Relaxed point defects in Cd4TeS7 (R3)

Each is one defect in a periodic cell, named by the atoms that it adds and removes. Nearby atoms may have rearranged, and its site needn't be the most stable one. Unless it was free, the lattice is the bulk crystal's, which may come from another functional.

Cd in place of one Te atom (Cd17S28Te3, charge -4), relaxed in r2SCAN+rVV10:
48
Lattice="0 0 -11.0679 0 -10.548 -3.6893 -9.1348 5.274 -3.6893" pbc="T T T"
S -4.585 -7.664 -15.361
S -9.119 -0.21 -15.373
Cd -4.703 -2.779 -14.772
Cd -6.6 -6.062 -14.529
Cd -7.081 1.171 -14.471
S -7.012 -3.469 -13.674
S -8.387 3.233 -13.367
S -3.61 -4.857 -13.236
S -3.217 -1.025 -13.242
S -2.226 -8.225 -12.666
S -1.45 -1.872 -12.563
S -6.958 -0.254 -12.371
S -5.117 -5.955 -12.331
Cd -2.155 -4.074 -11.137
Cd -7.019 -3.862 -11.102
Cd -0.145 -8.167 -11.016
Cd -8.939 0.527 -11.017
Cd -5.057 0.434 -10.862
Te -4.555 -2.502 -10.555
S -2.362 0.511 -9.955
S -8.119 2.711 -9.812
S -3.014 -6.255 -9.68
S -8.34 -2.015 -9.593
S -0.962 -3.011 -9.038
S -6.739 -5.602 -8.895
S -1.303 -7.046 -8.802
S -5.859 0.67 -8.535
S -4.388 -2.75 -8.135
Cd -2.499 -1.014 -7.812
S -0.034 -10.47 -7.695
Cd -9.076 -5.297 -7.557
Cd -4.335 -5.273 -7.606
Cd -6.54 -1.471 -7.382
Cd -9.047 2.816 -7.383
Cd -4.448 2.342 -7.292
Te -8.967 0.015 -6.701
Cd -0.318 -0.346 -6.461
S -7.594 -3.533 -6.099
S -2.172 -4.859 -5.961
S -6.755 2.977 -5.853
S -3.681 0.283 -5.68
S -5.897 -4.569 -5.523
S -0.808 -8.321 -5.076
S -2.43 -2.965 -5.149
S -5.475 -0.539 -4.983
Cd -2.278 -6.519 -3.77
Cd -2.173 1.243 -3.552
Te -4.592 2.587 -2.988

Cd in place of one Te atom (Cd17S28Te3, charge -1, atomic moments summing to 0.5 μB), loosely relaxed in r2SCAN+rVV10:
48
Lattice="0 0 -11.0679 0 -10.548 -3.6893 -9.1348 5.274 -3.6893" pbc="T T T"
Cd -9.123 -5.276 -18.415
S -4.59 -7.891 -15.409
Cd -2.415 -6.605 -14.764
Cd -6.949 1.215 -14.794
Cd -9.112 -5.264 -14.21
S -3.758 -4.811 -13.286
S -6.837 -2.299 -13.281
S -8.31 3.063 -13.343
S -2.329 -8.226 -12.576
S -5.444 -5.8 -12.585
S -6.887 -0.341 -12.572
S -1.44 -1.812 -12.466
S -0.016 -5.298 -11.717
Cd -4.567 -7.9 -11.084
Cd -0.003 -7.845 -11.116
Cd -2.204 -4.019 -11.053
Cd -9.124 0.005 -11.065
Cd -4.574 0.142 -11.091
Cd -6.828 3.87 -11.146
Cd -7.041 -4.104 -11.008
Te -4.649 -2.663 -10.486
S -3.091 -6.103 -9.58
S -8.312 -2.15 -9.556
S -2.304 0.384 -9.614
S -7.674 1.793 -9.587
S -1.395 -7.062 -8.853
S -0.851 -3.123 -8.852
S -5.965 0.816 -8.864
S -6.836 -5.634 -8.78
S -4.525 -2.647 -8.039
Cd -2.394 -1.313 -7.452
Cd -4.522 -5.152 -7.367
Cd -6.71 -1.388 -7.413
Cd -2.065 -9.316 -7.299
Cd -9.127 2.842 -7.341
Te -9.12 0.05 -6.743
S -7.631 -3.469 -5.958
S -2.262 -4.877 -5.9
S -3.69 0.492 -5.901
S -6.811 2.992 -5.879
S -5.97 -4.432 -5.172
S -2.28 -2.917 -5.195
S -5.375 -0.518 -5.196
S -0.848 -8.373 -5.073
S -0.004 -0.014 -4.274
Cd -4.549 -2.626 -3.697
Te -4.519 2.592 -3.076
S -3.108 -0.845 -2.18

Cd in place of one Te atom (Cd17S28Te3, charge -3, atomic moments summing to 0.4 μB), loosely relaxed in r2SCAN+rVV10:
48
Lattice="0 0 -11.0679 0 -10.548 -3.6893 -9.1348 5.274 -3.6893" pbc="T T T"
S -5.99 -4.44 -16.23
Cd -2.397 -6.637 -14.804
Cd -6.989 1.237 -14.781
Cd -4.615 -2.637 -14.692
S -6.947 -2.252 -13.355
S -8.33 3.062 -13.384
S -3.742 -4.866 -13.341
S -2.339 -8.24 -12.607
S -5.387 -5.859 -12.561
S -6.87 -0.296 -12.552
S -1.435 -1.8 -12.508
S -0.071 -5.323 -11.726
S -4.645 2.667 -11.716
S -9.085 -5.262 -11.539
Cd -0.013 -7.925 -11.161
Cd -6.963 -4.042 -11.097
Cd -2.265 -4.021 -11.104
Cd -9.105 0.041 -11.065
Cd -4.574 0.105 -11.128
Cd -6.896 3.947 -11.13
Te -4.645 -2.648 -10.635
S -2.312 0.391 -9.701
S -3.106 -6.121 -9.565
S -8.303 -2.114 -9.561
S -7.667 1.827 -9.572
S -0.847 -3.195 -8.929
S -5.963 0.796 -8.854
S -1.394 -7.056 -8.846
S -6.817 -5.626 -8.794
S -4.438 -2.615 -7.773
Cd -2.081 -9.286 -7.391
Cd -4.507 -5.09 -7.377
Cd -6.617 -1.426 -7.392
Cd -2.309 -1.311 -7.391
Cd -4.551 2.599 -7.365
Cd -9.12 2.813 -7.378
Te -4.53 -7.899 -6.752
Te -9.056 -0.006 -6.745
Cd -0.04 0.004 -6.708
S -7.627 -3.507 -6.012
S -2.228 -4.897 -5.852
S -6.816 2.996 -5.882
S -3.743 0.507 -5.844
S -0.838 -8.367 -5.11
S -5.441 -0.458 -5.075
S -2.284 -2.992 -5.031
Cd -9.132 5.271 -3.707
S -3.065 -0.817 -2.269

Cd in place of one S atom (Cd17S27Te4, charge +2), relaxed in r2SCAN+rVV10:
48
Lattice="0 0 -11.0679 0 -10.548 -3.6893 -9.1348 5.274 -3.6893" pbc="T T T"
S -5.962 -4.379 -16.194
Cd -2.46 -6.717 -14.679
Cd -6.699 -6.494 -14.677
Cd -8.911 -2.409 -14.692
Cd -4.685 -2.568 -14.599
S -3.77 -4.793 -13.3
S -6.83 -1.838 -13.164
S -8.138 2.708 -13.17
S -2.172 -8.201 -12.494
S -5.43 -5.74 -12.48
S -1.39 -1.778 -12.395
Cd -6.968 0.492 -12.258
S -0.004 -5.215 -11.8
S -9.09 -5.283 -11.711
S -4.69 2.456 -11.715
Cd -4.502 -7.925 -11.157
Cd -7.063 -3.745 -11.241
Cd -2.246 -4.123 -11.077
Cd -4.026 0.107 -10.858
Te -0.02 -10.512 -10.426
Te -4.586 -2.605 -10.421
S -7.538 1.49 -9.885
S -3.165 -6.165 -9.583
S -8.399 -2.11 -9.569
S -1.957 0.382 -9.451
S -1.442 -7.089 -8.89
S -6.871 -5.509 -8.942
S -5.877 0.741 -8.874
S -0.848 -3.289 -8.796
S -4.533 -2.667 -8.022
Cd -9.045 -5.125 -7.525
Cd -4.68 -5.175 -7.401
Cd -2.356 -1.474 -7.301
Cd -6.692 -1.404 -7.328
Cd -0.508 -5.406 -7.126
Te -9.117 0.011 -6.836
S -6.883 3.163 -6.142
S -3.728 0.473 -5.951
S -7.674 -3.463 -5.86
S -2.548 -4.897 -5.711
S -0.95 -8.388 -5.201
S -5.393 -0.483 -5.151
S -2.411 -2.926 -5.061
Cd -6.964 1.45 -4.257
Cd -2.18 1.205 -3.783
Cd -0.225 -2.478 -3.559
Te -4.588 2.601 -3.061
S -3.049 -0.809 -2.137

Cd in place of one S atom (Cd17S27Te4, charge -2), relaxed in r2SCAN+rVV10:
48
Lattice="0 0 -11.0679 0 -10.548 -3.6893 -9.1348 5.274 -3.6893" pbc="T T T"
S -5.994 -4.533 -16.18
S -4.485 -7.923 -15.429
Cd -2.238 -6.766 -14.783
Cd -9.09 -2.617 -14.834
Cd -4.409 -2.779 -14.671
Cd -7.05 1.317 -14.673
S -3.623 -5.067 -13.387
Cd -6.865 -2.215 -13.327
S -8.449 3.206 -13.294
S -5.354 -5.899 -12.605
S -2.262 -8.285 -12.515
S -6.958 0.137 -12.39
S -9.034 -5.199 -11.758
S -0.102 -5.251 -11.695
Te -4.759 -2.57 -11.348
Cd -4.545 -7.902 -11.064
Cd -2.343 -4.006 -11.097
Cd -0.109 -0.001 -11.084
Cd -6.717 3.788 -11.088
Cd -4.75 0.176 -10.904
Cd -6.929 -4.1 -10.736
S -3.169 -6.097 -9.566
S -2.342 0.32 -9.56
S -8.303 -2.1 -9.536
S -7.682 1.888 -9.46
S -1.414 -7.024 -8.923
S -0.995 -3.084 -8.936
S -6.859 -5.666 -8.725
S -6.034 0.852 -8.722
S -4.592 -2.655 -8.123
Cd -2.124 -9.197 -7.498
Cd -0.012 -5.159 -7.433
Cd -4.466 -4.989 -7.293
Cd -2.591 -1.446 -7.305
Cd -9.071 2.815 -7.343
Cd -6.599 -1.526 -7.198
Te -4.552 -7.828 -6.756
Te -0.064 -0.173 -6.772
Te -9.024 -0.025 -6.707
S -2.174 -4.925 -5.881
S -7.656 -3.606 -5.918
S -3.794 0.492 -5.87
S -6.83 2.971 -5.842
S -0.832 -8.434 -5.193
S -2.235 -3.004 -5.093
S -5.413 -0.497 -4.992
S -2.956 -0.726 -2.435
S -1.387 -1.748 -1.552

Cd in place of one S atom (Cd17S27Te4, charge -4), relaxed in r2SCAN+rVV10:
48
Lattice="0 0 -11.0679 0 -10.548 -3.6893 -9.1348 5.274 -3.6893" pbc="T T T"
S -7.686 -3.653 -16.932
S -6.002 -4.583 -16.166
S -4.452 -7.967 -15.498
Cd -7.123 1.247 -14.569
Cd -4.236 -2.747 -14.454
S -3.52 -5.099 -13.441
Cd -7.04 -2.205 -13.321
S -8.472 3.208 -13.303
S -2.167 -8.249 -12.718
S -5.234 -5.913 -12.616
S -7.019 0.125 -12.252
S -0.149 -5.293 -11.732
Te -4.751 -2.619 -11.363
Cd -0.138 -8.012 -11.053
Cd -4.386 -7.915 -11.131
Cd -2.298 -3.952 -11.131
Cd -6.589 3.797 -11.053
Cd -7.197 -3.858 -10.958
Cd -4.763 0.128 -10.885
S -2.31 0.333 -9.67
S -3.204 -5.975 -9.574
S -8.347 -1.991 -9.464
S -7.637 1.94 -9.462
S -1.042 -3.051 -8.956
S -1.443 -6.898 -8.93
S -6.87 -5.542 -8.9
S -6.024 0.852 -8.714
S -4.67 -2.587 -8.065
S -9.111 5.2 -8.136
Cd -2.188 -9.25 -7.798
Cd -0.062 -5.111 -7.355
Cd -4.605 -4.997 -7.366
Cd -2.658 -1.32 -7.306
Cd -9.001 2.692 -7.312
Te 0 -0.316 -6.838
Te -8.866 -0.166 -6.74
Cd -6.273 -1.459 -6.604
S -3.657 0.662 -6.08
S -2.268 -4.901 -5.922
S -6.762 3.042 -5.871
S -0.87 -8.447 -5.361
S -2.23 -3 -5.091
S -5.832 -0.962 -4.227
Cd -2.192 -6.748 -3.894
Cd -0.03 -10.485 -3.757
Te -4.611 2.661 -3.144
S -2.841 -0.668 -2.385
S -1.28 -1.738 -1.548

Cd in place of one S atom (Cd17S27Te4, charge -1, atomic moments summing to 0.6 μB), relaxed in r2SCAN+rVV10:
48
Lattice="0 0 -11.0679 0 -10.548 -3.6893 -9.1348 5.274 -3.6893" pbc="T T T"
S -5.985 -4.533 -16.267
S -4.488 -7.839 -15.434
Cd -2.281 -6.699 -14.754
Cd -9.102 -2.586 -14.784
Cd -7.024 1.316 -14.673
S -3.693 -4.933 -13.324
S -8.424 3.224 -13.289
Cd -6.736 -2.279 -13.216
S -5.373 -5.879 -12.569
S -2.275 -8.257 -12.523
S -6.926 0.112 -12.406
S -9.132 -5.249 -11.755
S -0.037 -5.289 -11.69
Cd -2.26 -3.998 -11.113
Cd -0.102 0.028 -11.069
Cd -9.109 0.111 -11.096
Cd -6.723 3.825 -11.079
Cd -4.543 -7.922 -11.037
Cd -4.72 0.241 -10.996
Cd -6.949 -4.224 -10.872
Te -4.716 -2.581 -10.859
S -3.103 -6.115 -9.601
S -8.293 -2.177 -9.609
S -2.351 0.357 -9.594
S -7.682 1.887 -9.463
S -1.388 -7.054 -8.878
S -0.948 -3.091 -8.912
S -6.018 0.862 -8.754
S -6.878 -5.661 -8.747
S -4.578 -2.649 -8.063
Cd -2.191 -9.28 -7.43
Cd -4.46 -5.059 -7.393
Cd -2.51 -1.405 -7.376
Cd -6.679 -1.487 -7.329
Cd -9.106 2.791 -7.334
Te -4.557 -7.845 -6.762
Te -0.032 -0.104 -6.776
Te -9.067 -0.014 -6.71
S -2.19 -4.924 -5.909
S -7.657 -3.542 -5.901
S -3.769 0.462 -5.884
S -6.841 2.964 -5.837
S -0.842 -8.429 -5.188
S -2.234 -2.986 -5.162
S -5.431 -0.507 -5.082
Cd -4.45 -2.774 -3.773
S -3.088 -0.824 -2.325
S -1.43 -1.772 -1.522

Cd in place of one S atom (Cd17S27Te4, charge -3, atomic moments summing to 0.5 μB), relaxed in r2SCAN+rVV10:
48
Lattice="0 0 -11.0679 0 -10.548 -3.6893 -9.1348 5.274 -3.6893" pbc="T T T"
S -7.679 -3.641 -16.953
S -5.996 -4.584 -16.19
Cd -0.083 -10.497 -14.783
Cd -4.212 -2.78 -14.582
Cd -7.096 1.281 -14.597
S -3.528 -5.084 -13.436
Cd -6.963 -2.19 -13.354
S -8.461 3.218 -13.276
S -2.233 -8.258 -12.725
S -5.246 -5.911 -12.624
S -7.066 0.109 -12.292
S -9.053 -5.248 -11.761
S -4.462 2.564 -11.792
S -0.135 -5.262 -11.745
Te -4.831 -2.64 -11.388
Cd -0.181 -7.889 -11.16
Cd -4.418 -7.934 -11.109
Cd -2.318 -3.945 -11.137
Cd -6.604 3.798 -11.073
Cd -4.808 0.113 -10.905
Cd -7.101 -3.963 -10.681
Te -9.068 5.142 -10.477
S -2.338 0.315 -9.65
S -3.154 -6.014 -9.598
S -8.379 -2.022 -9.489
S -7.662 1.953 -9.479
S -1.416 -6.934 -8.914
S -1.046 -3.021 -8.945
S -6.862 -5.648 -8.75
S -6.049 0.867 -8.737
S -4.618 -2.597 -8.093
Cd -0.082 -5.093 -7.372
Cd -4.532 -4.99 -7.363
Cd -2.601 -1.281 -7.34
Cd -9.007 2.727 -7.323
Te -4.58 -7.89 -6.812
Te -8.871 -0.152 -6.752
Cd -6.274 -1.453 -6.698
S -3.679 0.626 -6.063
S -2.233 -4.89 -5.915
S -6.778 2.984 -5.853
S -0.898 -8.461 -5.328
S -2.175 -2.968 -5.14
S -5.852 -0.994 -4.282
Cd -2.223 1.253 -4.077
Cd -2.2 -6.741 -3.878
S -2.885 -0.723 -2.377
S -1.304 -1.764 -1.541

Cd in place of one S atom (Cd17S27Te4, charge -5, atomic moments summing to 0.6 μB), relaxed in r2SCAN+rVV10:
48
Lattice="0 0 -11.0679 0 -10.548 -3.6893 -9.1348 5.274 -3.6893" pbc="T T T"
S -7.713 -3.66 -16.895
S -5.997 -4.585 -16.207
S -4.442 -7.947 -15.513
Cd -6.599 -6.697 -14.776
Cd -7.179 1.138 -14.452
Cd -4.186 -2.779 -14.425
S -3.474 -5.114 -13.444
Cd -6.977 -2.273 -13.344
S -8.464 3.196 -13.266
S -2.155 -8.222 -12.746
S -5.213 -5.898 -12.645
S -6.986 0.027 -12.166
S -0.162 -5.28 -11.553
Te -4.688 -2.651 -11.3
Cd -4.385 -7.891 -11.157
Cd -7.184 -3.936 -11.088
Cd -0.195 -7.847 -10.995
Cd -2.238 -3.964 -11.044
Cd -4.697 0.125 -10.893
S -2.285 0.35 -9.667
S -8.352 -2.128 -9.614
S -3.204 -6.009 -9.539
S -7.605 2.024 -9.528
S -6.861 -5.513 -8.951
S -1.508 -6.938 -8.78
S -1.028 -3.019 -8.847
S -5.997 0.942 -8.775
S -4.72 -2.523 -8.019
Cd -9.131 -5.211 -7.45
Cd -4.634 -4.966 -7.432
Cd -0.039 -5.114 -7.291
Cd -2.646 -1.315 -7.299
Cd -8.971 2.656 -7.298
Te -8.853 -0.149 -6.992
Te -0.023 -0.181 -6.86
Cd -6.364 -1.411 -6.577
S -3.701 0.666 -6.113
S -2.318 -4.883 -5.981
S -6.729 3.06 -5.875
S -0.886 -8.507 -5.399
S -2.227 -2.998 -5.119
S -0.049 -0.114 -4.464
S -5.773 -0.994 -4.204
Cd -2.293 1.244 -4.086
Cd -2.144 -6.742 -3.945
Te -4.724 2.65 -3.154
S -2.85 -0.677 -2.339
S -1.254 -1.728 -1.544

Te in place of one Cd atom (Cd15S28Te5, charge -2), relaxed in r2SCAN+rVV10:
48
Lattice="0 0 -11.0679 0 -10.548 -3.6893 -9.1348 5.274 -3.6893" pbc="T T T"
S -9.13 -0.083 -15.45
Cd -2.417 -6.702 -14.721
Te -9.124 -5.143 -14.67
Cd -9.017 -2.416 -14.482
Te -0.044 -9.769 -13.77
S -3.097 -0.929 -13.25
S -8.163 2.794 -13.328
S -3.722 -4.856 -13.249
S -6.727 -2.373 -13.171
S -5.525 -5.717 -12.663
S -6.885 -0.383 -12.607
S -2.649 -8.216 -12.472
S -1.4 -1.782 -12.407
S -4.594 2.639 -11.78
Cd -4.71 0.081 -11.231
Cd -6.836 3.771 -11.169
Cd -2.128 -3.957 -11.089
Cd -7.104 -4.194 -10.845
Te -4.656 -2.72 -10.475
S -3.08 -6.06 -9.658
S -8.361 -2.132 -9.624
S -7.813 1.8 -9.559
S -2.752 0.406 -9.533
S -6.065 0.863 -8.959
S -0.801 -3.232 -8.874
S -1.472 -7.084 -8.832
S -6.837 -5.7 -8.724
S -4.509 -2.645 -8.075
S -9.094 5.2 -8.146
Cd -6.686 -1.286 -7.555
Cd -4.47 -5.207 -7.504
Cd -0.023 -5.277 -7.384
Cd -2.394 -1.326 -7.374
Cd -4.76 2.741 -7.423
S -2.248 -4.907 -5.887
S -3.737 0.505 -5.884
S -6.815 2.957 -5.882
S -7.183 -3.25 -5.763
S -1.021 -8.245 -5.354
S -5.62 -4.499 -5.181
S -2.217 -2.935 -5.239
S -5.368 -0.583 -5.204
Cd -6.869 1.13 -3.788
Cd -4.425 -2.685 -3.668
Cd -2.083 1.024 -3.729
Cd -0.05 -2.411 -3.537
Te -0.009 -5.277 -3.09
Te -4.479 2.553 -3.109

Te in place of one Cd atom (Cd15S28Te5, charge -1, atomic moments summing to 0.6 μB), loosely relaxed in r2SCAN+rVV10:
48
Lattice="0 0 -11.0679 0 -10.548 -3.6893 -9.1348 5.274 -3.6893" pbc="T T T"
Cd -2.423 -6.658 -14.778
Cd -9.01 -2.439 -14.522
Te -0.053 -10.142 -13.752
S -3.734 -4.852 -13.275
S -8.191 2.822 -13.3
S -6.741 -2.34 -13.206
S -5.484 -5.764 -12.617
S -6.908 -0.358 -12.616
S -2.502 -8.243 -12.546
S -1.405 -1.794 -12.436
S 0 -5.35 -11.758
S -4.602 2.651 -11.774
Cd -4.72 0.091 -11.262
Cd -4.639 -7.838 -11.089
Cd -2.15 -3.98 -11.109
Cd -6.812 3.783 -11.086
Te -0.008 -10.484 -10.91
Cd -7.08 -4.164 -10.886
Te -4.643 -2.7 -10.472
S -3.072 -6.082 -9.648
S -8.343 -2.116 -9.625
S -2.743 0.361 -9.54
S -7.789 1.805 -9.55
S -6.016 0.904 -8.958
S -0.817 -3.232 -8.867
S -1.444 -7.088 -8.837
S -6.842 -5.663 -8.744
S -9.117 5.253 -8.15
S -4.533 -2.644 -8.07
Cd -6.665 -1.228 -7.571
Cd -4.501 -5.192 -7.492
Cd -0.028 -5.279 -7.368
Cd -2.43 -1.35 -7.321
S -2.281 -4.901 -5.906
S -7.302 -3.272 -5.875
S -3.744 0.52 -5.879
S -6.803 2.992 -5.901
S -0.912 -8.302 -5.207
S -5.751 -4.451 -5.183
S -2.239 -2.947 -5.205
S -5.39 -0.557 -5.215
Cd -6.887 1.168 -3.825
Cd -4.464 -2.659 -3.683
Cd -0.014 -2.391 -3.565
Cd -2.074 1.105 -3.647
Te 0.001 -5.265 -3.09
Te -4.497 2.572 -3.102
S -3.094 -0.914 -2.199

Te in place of one S atom (Cd16S27Te5, charge -2), relaxed in r2SCAN+rVV10:
48
Lattice="0 0 -11.0679 0 -10.548 -3.6893 -9.1348 5.274 -3.6893" pbc="T T T"
S -4.624 -7.823 -15.459
Te -9.095 -5.293 -14.923
S -8.25 2.793 -13.451
S -3.687 -4.862 -13.327
Te -6.786 -2.519 -13.213
S -3.098 -0.892 -13.211
S -2.478 -8.192 -12.632
S -5.438 -5.742 -12.629
S -6.899 -0.212 -12.525
S -1.457 -1.746 -12.261
S -0.053 -5.373 -11.76
Cd -0.162 -7.852 -11.171
Cd -4.685 0.138 -11.188
Cd -4.622 -7.819 -11.1
Cd -2.256 -4.043 -11.109
Cd -6.837 3.744 -11.014
Cd -7.268 -4.155 -10.574
Te -4.781 -2.728 -10.479
Cd -0.004 -0.017 -10.514
S -2.583 0.44 -9.712
S -3.121 -6.093 -9.604
S -8.416 -2.06 -9.487
S -7.774 1.765 -9.495
S -1.442 -7.118 -8.915
S -0.839 -3.288 -8.947
S -5.988 0.893 -8.897
S -6.878 -5.693 -8.533
S -4.381 -2.584 -8.068
Cd -6.566 -1.257 -7.483
Cd -0.04 -5.29 -7.44
Cd -4.482 -5.118 -7.397
Cd -2.36 -1.231 -7.327
Cd -2.006 -9.387 -7.171
Te -4.454 -7.963 -6.782
Te -9.075 0.137 -6.775
S -7.426 -3.273 -6.11
S -2.265 -4.883 -5.928
S -3.698 0.62 -5.858
S -6.789 3.024 -5.826
S -5.876 -4.356 -5.265
S -2.17 -2.931 -5.218
S -5.321 -0.499 -5.197
S -0.847 -8.395 -4.934
S -0.002 -0.031 -4.308
Cd -2.375 -6.588 -3.753
Cd -4.383 -2.662 -3.822
Cd -6.891 1.11 -3.813
Cd -0.037 -2.309 -3.377

Te in place of one S atom (Cd16S27Te5, charge -4), loosely relaxed in r2SCAN+rVV10:
48
Lattice="0 0 -11.0679 0 -10.548 -3.6893 -9.1348 5.274 -3.6893" pbc="T T T"
S -7.698 -3.69 -17.019
S -6.119 -4.723 -16.17
Cd -9.098 -2.114 -15.368
S -4.493 -7.926 -15.341
Cd -7.136 1.364 -14.697
S -3.745 -4.866 -13.462
Te -6.861 -2.407 -13.481
S -8.431 3.245 -13.142
S -2.324 -8.189 -12.611
S -5.354 -5.851 -12.595
S -6.736 -0.231 -12.392
Cd -2.315 -3.997 -11.367
Cd -4.426 -0.043 -11.159
Cd -4.556 -7.898 -11.06
Cd -6.824 -4.086 -11.081
Cd -0.067 -0.051 -11.079
Cd -6.87 3.792 -10.998
S -0.201 -5.078 -10.73
Te -0.061 -10.375 -10.361
Te -4.505 -2.716 -10.292
S -8.343 -2.268 -9.8
S -7.631 1.724 -9.636
S -3.175 -6.199 -9.511
S -2.31 0.382 -9.54
S -5.882 0.862 -8.93
S -1.543 -7.238 -8.773
S -6.872 -5.586 -8.847
S -1.007 -2.881 -8.666
S -9.106 5.173 -7.976
Cd -0.094 -5.241 -7.815
Cd -6.719 -1.483 -7.821
Cd -4.477 -4.968 -7.53
Cd -8.951 2.533 -7.385
Cd -2.503 -1.252 -7.279
S -4.636 -2.539 -6.969
Te -4.649 -7.787 -6.66
Te -8.913 -0.229 -6.673
S -2.153 -4.935 -5.999
S -3.79 0.654 -5.801
S -6.83 3.004 -5.838
S -0.817 -8.475 -5.198
S -2.052 -3.094 -5.053
S -5.507 -0.197 -5.02
Cd -4.54 -2.632 -4.184
Cd -2.227 -6.561 -3.855
Cd -2.236 1.235 -3.646
S -3.081 -0.892 -2.356
S -1.374 -1.784 -1.574

Te in place of one S atom (Cd16S27Te5, charge -1, atomic moments summing to 0.6 μB), relaxed in r2SCAN+rVV10:
48
Lattice="0 0 -11.0679 0 -10.548 -3.6893 -9.1348 5.274 -3.6893" pbc="T T T"
S -4.574 -7.873 -15.42
Cd -2.386 -6.581 -14.81
Cd -6.962 1.24 -14.8
Cd -0.007 -10.534 -14.671
Te -9.102 -5.28 -14.349
S -8.316 3.051 -13.359
S -3.712 -4.85 -13.281
Te -6.855 -2.411 -13.292
S -3.112 -0.871 -13.249
S -2.399 -8.225 -12.624
S -5.417 -5.806 -12.569
S -6.864 -0.136 -12.487
S -1.45 -1.799 -12.422
S -0.037 -5.299 -11.719
Cd -0.204 -7.83 -11.186
Cd -2.234 -4.025 -11.08
Cd -9.133 0.037 -11.099
Cd -4.574 0.128 -11.115
Cd -6.783 3.819 -11.087
Cd -7.103 -4.112 -10.817
Te -4.669 -2.672 -10.42
S -2.354 0.384 -9.664
S -3.125 -6.103 -9.59
S -8.355 -2.095 -9.527
S -7.692 1.795 -9.53
S -1.423 -7.064 -8.874
S -0.86 -3.169 -8.897
S -5.973 0.833 -8.864
S -6.84 -5.666 -8.705
S -4.472 -2.607 -8.01
Cd -4.492 -5.139 -7.391
Cd -6.672 -1.364 -7.39
Cd -2.347 -1.295 -7.412
Cd -4.596 2.649 -7.391
Te -4.521 -7.935 -6.75
Te -9.091 0.051 -6.739
S -7.593 -3.454 -6.015
S -2.25 -4.895 -5.919
S -3.722 0.535 -5.896
S -6.817 2.988 -5.863
S -5.951 -4.457 -5.234
S -2.23 -2.946 -5.205
S -5.374 -0.498 -5.164
S -0.867 -8.371 -5.066
S -0.034 -0.03 -4.167
Cd -4.433 -2.678 -3.807
Cd -0.007 -2.444 -3.574
Cd -2.122 1.216 -3.618

S in place of one Cd atom (Cd15S29Te4, charge +2), loosely relaxed in r2SCAN+rVV10:
48
Lattice="0 0 -11.0679 0 -10.548 -3.6893 -9.1348 5.274 -3.6893" pbc="T T T"
S -7.72 -3.557 -16.811
S -5.957 -4.457 -16.193
S -9.086 0.113 -15.365
Cd -2.403 -6.695 -14.685
Te -9.072 -4.998 -14.185
S -3.753 -4.782 -13.299
S -7.243 -2.167 -13.314
S -3.188 -0.974 -13.246
S -8.296 3.175 -13.226
S -5.435 -5.763 -12.561
S -7.04 -0.271 -12.62
S -2.312 -8.292 -12.522
S -4.546 2.606 -11.809
Cd -2.141 -3.923 -11.068
Cd -6.693 3.858 -11.084
Cd -4.51 0.186 -10.967
Cd -6.987 -4.124 -10.93
Cd -9.091 0.096 -10.93
S -0.019 -7.625 -10.659
Te -4.627 -2.625 -10.517
S -3.005 -6.19 -9.774
S -8.343 -2.178 -9.595
S -2.272 0.333 -9.611
S -7.672 1.86 -9.538
S -1.361 -7.12 -9.024
S -6.019 0.806 -8.855
S -6.844 -5.635 -8.803
S -0.836 -3.101 -8.81
S -4.621 -2.663 -8.104
Cd -2.432 -1.327 -7.486
Cd -4.588 2.586 -7.481
Cd -9.128 -5.243 -7.38
Cd -9.111 2.736 -7.376
Cd -4.607 -5.101 -7.296
Cd -6.8 -1.522 -7.314
Te -4.437 -7.909 -6.832
S -2.252 -4.927 -5.937
S -3.742 0.412 -5.911
S -6.835 3.007 -5.938
S -2.157 -2.946 -5.301
S -0.891 -8.444 -5.181
S -5.404 -0.584 -5.14
S -0.003 -0.01 -4.426
Cd -4.368 -2.709 -3.889
Cd -6.913 1.395 -3.76
Cd -2.231 0.956 -3.641
Te -0.001 -5.321 -2.99
S -1.396 -1.8 -1.522

S in place of one Cd atom (Cd15S29Te4, charge -2), loosely relaxed in r2SCAN+rVV10:
48
Lattice="0 0 -11.0679 0 -10.548 -3.6893 -9.1348 5.274 -3.6893" pbc="T T T"
S -4.612 -7.877 -15.43
Cd -9.036 -2.545 -14.855
Cd -2.324 -6.711 -14.798
S -8.543 4.607 -13.417
S -3.714 -4.844 -13.344
S -6.83 -2.283 -13.261
S -8.326 2.646 -13.085
S -2.382 -8.217 -12.551
S -6.922 -0.318 -12.594
S -5.371 -5.734 -12.464
S -1.474 -1.734 -12.449
S -0.015 -5.288 -11.76
Cd -2.238 -4.017 -11.218
Cd -4.636 0.122 -11.138
Cd -4.539 -7.909 -11.034
Cd -7.158 -4.03 -10.98
Te -9.007 5.17 -10.91
Cd -6.653 3.74 -10.717
Te -4.664 -2.655 -10.499
S -2.49 0.422 -9.664
S -3.096 -6.128 -9.597
S -8.391 -2.119 -9.567
S -7.765 1.703 -9.493
S -1.408 -7.165 -8.966
S -6.831 -5.574 -8.877
S -1.055 -3.404 -8.875
S -5.988 0.826 -8.875
S -0.039 -10.513 -8.205
S -4.527 -2.607 -8.098
Cd -6.711 -1.315 -7.469
Cd -2.435 -1.228 -7.512
Cd -0.098 -5.386 -7.388
Cd -4.653 -5.101 -7.385
Cd -2.07 -9.291 -7.253
Te -4.586 -7.893 -6.761
S -2.351 -4.898 -5.898
S -7.514 -3.213 -5.923
S -3.66 0.544 -5.855
S -6.816 3.043 -5.946
S -2.25 -2.911 -5.284
S -5.883 -4.233 -5.152
S -5.351 -0.485 -5.24
S -0.837 -8.466 -5.061
Cd -6.9 1.188 -3.896
Cd -4.476 -2.589 -3.735
Cd -0.11 -2.304 -3.544
Te -0.001 -5.15 -3.1
S -3.154 -0.852 -2.229
